Relaxed structures: Fm-3m Co2MnSi(110) on P4/mmm PdHg(110)

3 cells of Co2MnSi(110) on 4 of PdHg(110), with [1-10] along [001]; the film is strained by +2.5% and −3.8% in the plane and +0.7% along its normal. The learned potential PET-MAD placed the film on the substrate, for up to three pairs of terminations. DFT then relaxed up to 6 Å on each side of the interface, with the rest of the substrate held and the rest of the film rigid, and the same atoms of each slab alone.

The interface (36 Co, 24 Hg, 18 Mn, 24 Pd and 18 Si atoms), relaxed in r2SCAN+rVV10:
120
Lattice="3.7907 0 0 0 17.1396 0 0 0 38.4" pbc="T T F"
Hg 1.889 -0.002 7.636
Hg 1.889 4.283 7.636
Hg 1.889 8.568 7.636
Hg 1.889 12.853 7.636
Pd 3.783 2.143 7.99
Pd 3.783 6.428 7.99
Pd 3.783 10.713 7.99
Pd 3.783 14.998 7.99
Pd 3.786 0 9.966
Hg 1.891 2.142 9.984
Pd 3.786 4.285 9.966
Hg 1.891 6.427 9.984
Pd 3.786 8.57 9.966
Hg 1.891 10.711 9.984
Pd 3.786 12.855 9.966
Hg 1.891 14.996 9.984
Hg 1.893 -0.001 12.099
Pd 3.788 2.141 12.103
Hg 1.893 4.284 12.099
Pd 3.788 6.426 12.103
Hg 1.893 8.569 12.099
Pd 3.788 10.711 12.103
Hg 1.893 12.853 12.099
Pd 3.788 14.996 12.103
Hg 1.9 2.077 14.193
Pd 3.788 4.283 14.152
Hg 1.9 6.489 14.192
Pd 0.008 8.634 14.241
Pd 0.008 17.072 14.242
Hg 1.91 10.757 14.291
Pd 0.014 12.854 14.297
Hg 1.91 14.95 14.292
Hg 1.894 4.282 16.177
Pd 0.01 6.472 16.25
Pd 0.01 2.094 16.252
Hg 1.911 0.001 16.431
Hg 1.911 8.566 16.428
Pd 0.033 10.731 16.41
Pd 0.033 14.975 16.412
Hg 1.935 12.853 16.609
Pd 3.79 4.285 18.191
Hg 1.915 2.299 18.439
Hg 1.915 6.269 18.434
Hg 1.962 10.479 18.56
Hg 1.961 15.224 18.562
Pd 0.045 0.291 18.732
Pd 0.045 8.273 18.732
Pd 0.07 12.852 18.806
Mn 0.119 4.271 20.742
Mn 0.092 10.036 20.731
Mn 0.092 15.659 20.73
Co 1.991 0.063 20.78
Co 1.991 8.491 20.778
Si 0.104 1.434 20.949
Co 2.007 5.749 20.949
Si 0.104 7.121 20.949
Co 1.989 11.572 20.858
Co 1.989 14.122 20.858
Co 2.007 2.799 20.957
Si 0.094 12.847 21.123
Mn 2.001 1.395 22.832
Co 0.108 2.87 22.846
Si 2.004 4.276 22.819
Co 0.108 5.68 22.843
Mn 2.001 7.155 22.828
Co 0.103 8.602 22.801
Si 1.997 9.979 22.757
Si 1.997 15.713 22.757
Co 0.103 17.09 22.802
Co 0.101 11.364 22.855
Mn 1.996 12.846 22.899
Co 0.101 14.328 22.855
Co 2.002 0.001 24.787
Si 0.107 1.414 24.788
Co 2.003 2.833 24.792
Mn 0.108 4.276 24.808
Co 2.003 5.719 24.791
Si 0.107 7.137 24.787
Co 2.002 8.55 24.786
Mn 0.106 9.975 24.809
Co 2.001 11.41 24.803
Si 0.105 12.846 24.82
Co 2.001 14.281 24.803
Mn 0.106 15.716 24.809
Mn 2.003 1.419 26.766
Co 0.108 2.847 26.766
Si 2.003 4.276 26.766
Co 0.108 5.704 26.766
Mn 2.003 7.132 26.766
Co 0.108 8.561 26.766
Si 2.003 9.989 26.766
Co 0.108 11.417 26.766
Mn 2.003 12.845 26.766
Co 0.108 14.274 26.766
Si 2.003 15.702 26.766
Co 0.108 17.131 26.766
Si 0.108 1.419 28.75
Co 2.003 2.847 28.75
Mn 0.108 4.276 28.75
Co 2.003 5.704 28.75
Si 0.108 7.132 28.75
Co 2.003 8.561 28.75
Mn 0.108 9.989 28.75
Co 2.003 11.417 28.75
Si 0.108 12.845 28.75
Co 2.003 14.274 28.75
Mn 0.108 15.702 28.75
Co 2.003 17.131 28.75
Mn 2.003 1.419 30.734
Co 0.108 2.847 30.734
Si 2.003 4.276 30.734
Co 0.108 5.704 30.734
Mn 2.003 7.132 30.734
Co 0.108 8.561 30.734
Si 2.003 9.989 30.734
Co 0.108 11.417 30.734
Mn 2.003 12.845 30.734
Co 0.108 14.274 30.734
Si 2.003 15.702 30.734
Co 0.108 17.131 30.734

The strained slab of Fm-3m Co2MnSi(110) alone (36 Co, 18 Mn and 18 Si atoms), relaxed in r2SCAN+rVV10:
72
Lattice="3.7907 0 0 0 17.1396 0 0 0 23.04" pbc="T T F"
Mn 0.499 4.273 6.522
Mn 0.499 9.986 6.522
Mn 0.499 15.699 6.522
Co 2.394 0.084 6.631
Co 2.394 2.748 6.631
Co 2.394 5.797 6.631
Co 2.394 8.461 6.631
Co 2.394 11.511 6.631
Co 2.394 14.174 6.631
Si 0.499 1.416 6.697
Si 0.499 7.129 6.697
Si 0.499 12.842 6.697
Si 2.394 4.273 8.527
Si 2.394 9.986 8.527
Si 2.394 15.699 8.527
Mn 2.394 1.416 8.603
Co 0.499 2.872 8.59
Co 0.499 5.674 8.59
Mn 2.394 7.129 8.603
Co 0.499 8.585 8.59
Co 0.499 11.387 8.59
Mn 2.394 12.842 8.603
Co 0.499 14.298 8.59
Co 0.499 17.1 8.59
Si 0.499 1.416 10.544
Co 2.394 2.837 10.548
Co 2.394 5.708 10.548
Si 0.499 7.129 10.544
Co 2.394 8.55 10.548
Co 2.394 11.422 10.548
Si 0.499 12.842 10.544
Co 2.394 14.263 10.548
Co 2.394 17.135 10.548
Mn 0.499 4.273 10.554
Mn 0.499 9.986 10.554
Mn 0.499 15.699 10.554
Mn 2.394 1.416 12.512
Co 0.499 2.844 12.512
Si 2.394 4.273 12.512
Co 0.499 5.701 12.512
Mn 2.394 7.129 12.512
Co 0.499 8.557 12.512
Si 2.394 9.986 12.512
Co 0.499 11.414 12.512
Mn 2.394 12.842 12.512
Co 0.499 14.271 12.512
Si 2.394 15.699 12.512
Co 0.499 17.127 12.512
Si 0.499 1.416 14.496
Co 2.394 2.844 14.496
Mn 0.499 4.273 14.496
Co 2.394 5.701 14.496
Si 0.499 7.129 14.496
Co 2.394 8.557 14.496
Mn 0.499 9.986 14.496
Co 2.394 11.414 14.496
Si 0.499 12.842 14.496
Co 2.394 14.271 14.496
Mn 0.499 15.699 14.496
Co 2.394 17.127 14.496
Mn 2.394 1.416 16.481
Co 0.499 2.844 16.481
Si 2.394 4.273 16.481
Co 0.499 5.701 16.481
Mn 2.394 7.129 16.481
Co 0.499 8.557 16.481
Si 2.394 9.986 16.481
Co 0.499 11.414 16.481
Mn 2.394 12.842 16.481
Co 0.499 14.271 16.481
Si 2.394 15.699 16.481
Co 0.499 17.127 16.481
